Relaxed structures from a DFT study of a Si dangling bond (backed by three N) near the interface of SiO2 on Si3N4 (model 2)

They can include metastable forms and reference structures, such as a clean host or a free molecule. Learned potentials proposed many of the starting structures, and made any amorphous part.

A periodic cell (H33N162O144Si188, net moment 1 μB), relaxed in HSE06:
527
Lattice="11.3 11.3 0 -11.3 11.3 0 -0.2279 0.9257 25.4412" pbc="T T T"
O -1.444 2.137 0.101
O 3.107 3.388 0.134
O -0.81 9.267 0.116
Si -9.784 11.962 0.145
Si 1.516 11.962 0.145
O -1.443 13.437 0.1
O 3.107 14.689 0.134
O -0.81 20.566 0.116
H -4.998 5.016 0.379
H -4.997 16.317 0.377
H -8.869 9.174 0.685
H 2.431 9.175 0.684
N -4.071 5.168 0.758
O -0.628 6.542 0.828
N -4.071 16.468 0.756
O -0.627 17.842 0.828
N 2.086 5.812 0.867
H -3.689 8.986 0.924
H 7.611 8.986 0.922
Si -2.59 12.588 0.9
Si 8.709 12.587 0.9
N 2.087 17.112 0.867
O -8.389 12.231 0.971
O 2.911 12.231 0.972
H 2.618 6.624 1.159
N -4.332 8.276 1.228
N 6.969 8.276 1.226
N -10.972 11.457 1.245
N 0.329 11.458 1.245
H 2.619 17.924 1.16
Si 0.232 9.708 1.291
Si 0.232 21.007 1.291
N -3.96 13.642 1.353
N 7.34 13.642 1.354
N 1.834 9.102 1.498
Si -8.207 13.768 1.474
Si 3.094 13.769 1.475
N 1.834 20.401 1.498
N -1.72 4.224 1.557
N -1.72 15.524 1.557
Si -3.995 6.614 1.662
Si -3.994 17.914 1.661
Si -3.421 3.948 1.794
Si -3.42 15.248 1.793
H -5.64 11.733 1.907
H 5.66 11.733 1.908
N 1.572 2.991 2.219
Si 1.721 4.802 2.209
Si -1.117 5.734 2.171
N 1.573 14.291 2.219
Si 1.721 16.102 2.209
Si -1.117 17.035 2.171
Si -5.291 13.079 2.397
Si 6.009 13.079 2.398
N -5.448 6.652 2.529
N 5.852 6.653 2.526
Si -5.433 8.338 2.548
Si 5.867 8.339 2.546
N -2.087 12.138 2.505
N 9.213 12.137 2.505
N -6.812 14.024 2.484
N 4.488 14.025 2.485
N -2.573 6.5 2.749
N -2.573 17.8 2.748
N -0.498 9.77 2.826
Si -0.499 11.49 2.77
Si 10.801 11.49 2.77
N -0.498 21.069 2.826
N -6.988 8.903 2.931
N 4.312 8.905 2.929
N 0.361 5.537 3.04
Si -8.625 9.31 3.009
Si 2.675 9.311 3.007
N 0.361 16.837 3.04
H 5.347 6.01 3.101
H 5.347 17.309 3.103
H -1.169 9.131 3.218
H -1.169 20.431 3.219
H -8.593 11.671 3.267
H 2.708 11.672 3.267
N -3.815 4.253 3.489
N -3.816 15.553 3.487
N 2.753 4.874 3.576
N 2.753 16.174 3.577
N -8.486 10.848 3.831
N 2.814 10.85 3.83
Si 1.104 2.443 3.889
Si 1.104 13.743 3.89
Si -7.511 14.813 3.93
Si 3.789 14.813 3.932
Si -2.845 12.529 4.003
Si 8.455 12.529 4.004
N -4.51 13.035 3.969
N 6.79 13.034 3.97
N 0.268 0.939 4.112
N -4.84 8.921 4.109
N 6.461 8.921 4.107
N 0.268 12.24 4.112
Si -3.138 5.666 4.169
N 1.952 8.285 4.185
Si -3.138 16.966 4.168
N 1.952 19.583 4.187
H 0.996 8.599 4.338
H 0.996 19.898 4.34
Si 1.212 5.069 4.487
Si 1.212 16.369 4.487
Si -6.5 8.795 4.611
Si 4.8 8.796 4.608
N -8.638 13.698 4.593
N 2.662 13.698 4.595
Si -4.591 14.63 4.72
Si 6.709 14.629 4.721
N 0.344 3.627 4.906
N 0.344 14.928 4.906
N -2.124 2.44 5.055
N -2.124 13.741 5.054
N -6.251 15.054 5.061
N 5.05 15.054 5.063
N -1.735 5.454 5.198
N -4.282 6.415 5.232
N -7.056 7.208 5.193
N 4.244 7.21 5.191
N -2.459 11.264 5.186
N 8.841 11.264 5.187
N -1.736 16.754 5.197
N -4.282 17.715 5.23
Si -3.992 8.122 5.341
Si 7.308 8.122 5.339
Si 2.583 7.419 5.499
N -2.31 8.237 5.53
Si -7.966 11.135 5.463
Si 3.335 11.136 5.463
Si 2.583 18.718 5.5
N -2.31 19.538 5.528
Si -1.229 3.833 5.616
Si -1.23 15.133 5.615
N 1.752 5.913 5.802
Si -10.89 11.568 5.776
Si 0.411 11.569 5.776
N 1.752 17.212 5.804
N -7.058 9.778 5.868
N 4.243 9.779 5.866
N -0.108 9.902 5.926
N -0.108 21.202 5.925
Si -1.851 9.844 5.958
Si 9.449 9.844 5.958
Si -5.772 6.703 6.149
Si 5.527 6.703 6.147
N -7.034 12.404 6.213
N 4.266 12.403 6.215
Si -8.465 13.328 6.244
Si 2.835 13.328 6.245
N -9.337 11.803 6.344
N 1.963 11.803 6.345
Si -2.097 12.563 6.294
Si 9.203 12.563 6.295
N -3.951 15.096 6.266
N 7.349 15.095 6.268
Si -1.741 6.778 6.376
Si -1.741 18.078 6.374
N -5.061 8.223 6.712
N 6.239 8.223 6.71
Si -6.439 15.155 6.817
Si 4.862 15.154 6.818
N -0.539 1.156 6.922
N -0.539 12.457 6.922
N 2.055 8.028 7.058
Si 0.509 8.801 7.137
N 2.055 19.327 7.059
Si 0.51 20.101 7.137
N -0.292 7.207 7.152
Si -5.979 9.577 7.231
Si 5.32 9.577 7.23
N -8.114 14.773 7.156
N 3.188 14.773 7.157
N -0.292 18.507 7.152
Si 1.259 6.456 7.322
Si -4.095 16.478 7.348
N -5.842 16.756 7.298
N 5.46 16.755 7.3
Si 1.258 17.756 7.323
N -1.138 3.803 7.421
Si -4.093 5.176 7.35
N -1.138 15.105 7.421
N -2.511 10.04 7.526
N 8.789 10.038 7.527
N -5.168 11.06 7.502
N 6.132 11.059 7.503
N -2.721 6.171 7.65
N -3.102 12.743 7.647
N 8.199 12.741 7.647
N -2.722 17.473 7.647
Si -6.274 12.365 7.725
Si 5.027 12.364 7.727
Si -4.006 14.153 7.737
Si 7.295 14.151 7.739
N -5.675 13.948 7.825
N 5.626 13.946 7.827
Si -0.469 2.368 8.135
Si -3.609 11.169 8.134
Si 7.691 11.166 8.136
Si -0.47 13.67 8.135
H -2.185 9.38 8.219
H -2.199 20.668 8.217
N 1.127 2.645 8.627
Si 2.362 3.796 8.607
Si -2.031 4.833 8.572
N 0.103 9.511 8.606
H -0.13 10.493 8.573
N 1.127 13.946 8.627
Si 2.362 15.096 8.608
Si -2.034 16.135 8.57
N 0.109 20.815 8.605
H -0.142 21.792 8.569
N -3.599 4.146 8.748
N 1.818 5.479 8.664
N -6.674 9.36 8.742
N 4.621 9.358 8.739
N -3.601 15.448 8.745
N 1.817 16.779 8.665
H -7.148 8.472 8.947
H 4.15 8.469 8.944
N -7.034 12.098 9.289
N 4.268 12.095 9.292
H -3.592 11.011 9.56
H 7.708 11.011 9.561
N -0.931 1.906 9.828
N -0.932 13.209 9.828
N -1.213 5.243 10.018
Si -6.798 10.523 9.96
Si 4.503 10.518 9.959
N -1.222 16.548 10.018
Si 2.208 6.404 10.057
N 3.694 7.272 10.056
N -8.084 14.722 10.131
N 3.216 14.72 10.132
Si 2.208 17.704 10.057
N 3.696 18.57 10.056
Si 0.728 2.164 10.238
Si 0.022 8.822 10.156
Si 0.727 13.467 10.238
Si 0.026 20.126 10.155
H 4.574 6.837 10.294
H 4.573 18.131 10.295
N 1.36 7.833 10.411
N 1.362 19.134 10.41
Si -7.73 13.068 10.519
Si 3.569 13.065 10.52
N -1.542 8.115 10.599
H -4.231 8.418 10.593
N -1.541 19.422 10.602
N -9.35 12.447 10.798
N 1.947 12.448 10.798
N -8.216 10.07 10.933
N 3.083 10.07 10.932
Si -1.662 6.509 11.064
Si 2.891 8.4 11.106
N 0.23 10.176 11.149
Si -1.67 17.817 11.062
Si 2.894 19.7 11.106
N 0.717 3.522 11.249
N -5.539 10.715 11.155
N 5.764 10.699 11.156
N -3.443 12.869 11.241
N 7.855 12.868 11.242
N 0.715 14.827 11.247
N 0.233 21.476 11.152
Si -3.027 8.661 11.383
N -2.694 10.333 11.439
N 8.607 10.338 11.443
Si -1.787 13.288 11.375
Si 9.513 13.283 11.375
H -4.05 13.667 11.385
H 7.251 13.668 11.388
Si -3.044 19.961 11.39
Si 2.298 3.977 11.512
Si -0.594 4.506 11.507
Si 1.715 10.958 11.548
Si 2.297 15.277 11.512
Si -0.598 15.812 11.505
N 2.255 5.623 11.584
O -3.239 6.319 11.607
Si -9.582 10.959 11.55
N 2.256 16.924 11.586
O -3.256 17.642 11.604
Si 7.291 11.35 11.742
Si -4.009 11.351 11.74
Si -1.152 10.633 12.014
Si -1.149 21.929 12.018
N -6.883 12.91 12.102
N 4.417 12.901 12.101
N -1.77 3.498 12.189
N -1.771 14.802 12.188
N -0.577 6.036 12.341
N -0.585 17.343 12.338
O 4.647 5.378 12.414
N -0.847 12.281 12.414
N 10.454 12.279 12.415
O 4.648 16.673 12.412
Si -6.194 11.37 12.592
Si 5.106 11.36 12.592
N 3.239 7.872 12.692
N 3.247 19.172 12.691
Si 3.266 6.192 12.835
Si 3.27 17.491 12.834
O 7.052 15.244 12.936
O -4.25 15.25 12.935
O 2.689 3.393 12.955
O 2.69 14.688 12.952
N -3.124 8.252 13.099
N -3.117 19.554 13.12
Si -3.485 6.58 13.257
N -9.736 11.216 13.294
N 1.563 11.212 13.293
Si -3.49 17.887 13.264
H -7.7 8.519 13.377
H 3.599 8.519 13.374
N -4.662 11.399 13.384
N 6.636 11.395 13.385
Si -5.558 16.065 13.425
Si 5.743 16.061 13.423
Si -2.716 3.901 13.537
O -7.226 10.517 13.476
O 4.072 10.51 13.477
Si -7.367 13.844 13.492
Si 3.933 13.839 13.49
Si -2.718 15.205 13.536
N -0.993 10.146 13.654
N -0.988 21.447 13.659
Si -0.046 11.574 13.811
Si -0.044 22.877 13.812
O -4.919 6.186 13.938
O -4.923 17.489 13.945
N -2.42 5.501 14.116
Si -0.886 6.285 14.055
N -2.421 16.805 14.113
Si -0.887 17.589 14.054
O -6.341 14.882 14.228
O 4.959 14.877 14.225
Si -2.115 9.053 14.265
Si -8.393 11.285 14.309
Si 2.906 11.281 14.308
Si -2.107 20.357 14.28
O 2.892 5.769 14.354
O 2.896 17.068 14.354
O -7.837 12.788 14.611
O 3.461 12.784 14.609
O -1.205 7.757 14.72
O -2.538 14.118 14.731
O 8.766 14.115 14.732
O -1.196 19.058 14.73
O 0.327 5.704 14.943
O 0.328 17 14.935
Si -4.365 11.005 15.036
Si 6.936 11.006 15.039
O -3.124 9.93 15.236
O 8.183 9.94 15.246
O 0.068 0.895 15.271
O 0.068 12.192 15.27
Si 1.822 5.568 15.547
Si 1.823 16.867 15.543
O -5.681 10.324 15.713
O 5.62 10.323 15.714
O -8.407 10.549 15.738
O 2.893 10.546 15.738
O -4.142 12.396 15.875
O 7.155 12.399 15.876
O 1.881 4.076 16.173
Si -3.017 13.521 16.168
Si 8.283 13.521 16.169
O 1.881 15.376 16.171
Si -7.041 10.153 16.553
Si 4.259 10.153 16.553
O 2.186 6.67 16.675
O 2.183 17.971 16.671
Si -0.33 0.878 16.844
Si -0.329 12.178 16.842
O -7.253 8.607 16.934
O 4.049 8.607 16.936
O -1.867 12.658 16.931
O 9.432 12.656 16.934
O -3.479 14.817 17.058
O 7.822 14.818 17.057
O 3.047 13.35 17.349
Si 1.789 3.048 17.413
O -2.297 5.97 17.419
O -8.255 13.349 17.35
Si 1.79 14.348 17.412
O -2.297 17.269 17.42
O 0.485 2.105 17.477
O -0.638 8.09 17.542
O 0.047 10.716 17.478
O 0.487 13.404 17.474
O -0.64 19.39 17.544
O 0.047 22.015 17.479
Si 2.958 7.675 17.68
Si 2.957 18.975 17.678
O -6.967 11.083 17.867
O 4.333 11.083 17.867
Si -3.407 4.883 17.951
Si -3.407 16.181 17.951
O -4.897 5.554 18.071
O -4.898 16.853 18.072
Si 0.24 9.275 18.244
Si 0.24 20.575 18.245
Si -1.206 6.777 18.322
O 1.791 8.683 18.311
Si -1.206 18.076 18.323
O 1.79 19.982 18.311
Si -7.535 12.451 18.472
Si 3.765 12.452 18.471
O 3.939 18.072 18.648
O 3.94 6.773 18.651
O 1.778 3.88 18.789
O 0.078 5.881 18.773
O 1.777 15.18 18.787
O 0.078 17.181 18.773
O -6.335 13.36 19.053
O 4.966 13.36 19.053
Si -6.049 17.242 19.177
Si 5.25 17.242 19.176
O -2.823 4.552 19.418
O -2.823 15.851 19.418
Si 0.826 4.786 19.716
O -1.911 7.314 19.685
O -0.443 9.478 19.725
O -8.575 12.117 19.686
O 2.725 12.118 19.685
Si 0.826 16.085 19.716
O -1.911 18.613 19.686
O -0.443 20.777 19.726
O -6.612 15.864 19.82
O 4.688 15.864 19.819
O -2.53 13.413 20.118
O 8.77 13.414 20.118
O -0.382 3.868 20.334
Si -6.35 14.365 20.32
Si 4.95 14.366 20.32
O -0.382 15.167 20.333
Si -1.985 3.641 20.444
O -5.299 6.735 20.384
Si -1.985 14.94 20.443
O -5.298 18.034 20.385
Si -1.428 8.531 20.633
Si -1.429 19.83 20.634
O 1.873 5.439 20.768
O -4.866 11.762 20.793
O 6.435 11.763 20.793
O 1.873 16.737 20.768
Si -3.825 12.991 21.002
Si 7.476 12.992 21.002
O -4.877 14.251 21
O 6.423 14.252 21
O -2.768 9.195 21.263
Si -8.356 12.447 21.261
Si 2.944 12.447 21.26
O -7.563 13.886 21.314
O 3.737 13.887 21.314
O -2.769 20.494 21.263
O -0.517 7.972 21.849
O -0.518 19.272 21.85
O -2.414 4.013 21.947
O -7.321 11.349 21.875
O 3.979 11.349 21.873
O -2.414 15.312 21.947
Si -5.396 6.509 21.995
Si -5.395 17.808 21.996
Si 2.655 6.038 22.077
Si -5.734 11.329 22.131
Si 5.566 11.329 22.13
O -9.773 12.402 22.051
O 1.528 12.402 22.051
Si 2.655 17.338 22.076
O 4.279 6.257 22.21
O 2.101 7.551 22.176
O 4.279 17.557 22.209
O 2.1 18.851 22.175
O -5.195 9.864 22.41
O 6.105 9.864 22.409
O -3.14 12.624 22.432
O 8.16 12.625 22.432
Si -3.777 9.113 22.548
Si 7.522 9.113 22.548
O 1.116 9.925 22.576
O -4.673 16.507 22.596
O 6.626 16.508 22.595
O 1.116 21.225 22.576
O -4.426 7.627 22.711
Si 0.813 8.355 22.679
O -4.427 18.928 22.712
Si 0.813 19.655 22.679
Si -10.509 11.401 23.12
Si 0.792 11.402 23.119
Si -3.39 4.435 23.169
Si -3.389 15.734 23.169
O 2.139 5.057 23.253
O 2.139 16.357 23.254
O -0.818 11.544 23.373
O 10.482 11.543 23.373
O -5.427 12.247 23.454
O 5.873 12.247 23.454
O -2.914 9.821 23.756
O 8.385 9.821 23.756
Si -3.965 12.879 23.804
Si 7.335 12.879 23.804
O -4.06 14.474 23.948
O 7.24 14.474 23.948
O -2.414 5.186 24.214
O 0.577 7.977 24.216
O -2.413 16.486 24.214
O 0.578 19.277 24.216
Si -1.946 10.963 24.442
Si 9.354 10.963 24.442
O 1.041 2.838 24.565
Si 1.561 4.384 24.595
O -9.798 11.623 24.57
O 1.503 11.623 24.57
O 1.042 14.139 24.565
Si 1.562 15.684 24.595
N 0.146 5.262 25.082
N -3.054 12.205 25.119
N 8.246 12.205 25.119
N 0.147 16.562 25.082
Si -1.443 4.666 25.428
Si 0.422 6.942 25.414
Si -1.442 15.966 25.427
Si 0.423 18.242 25.415
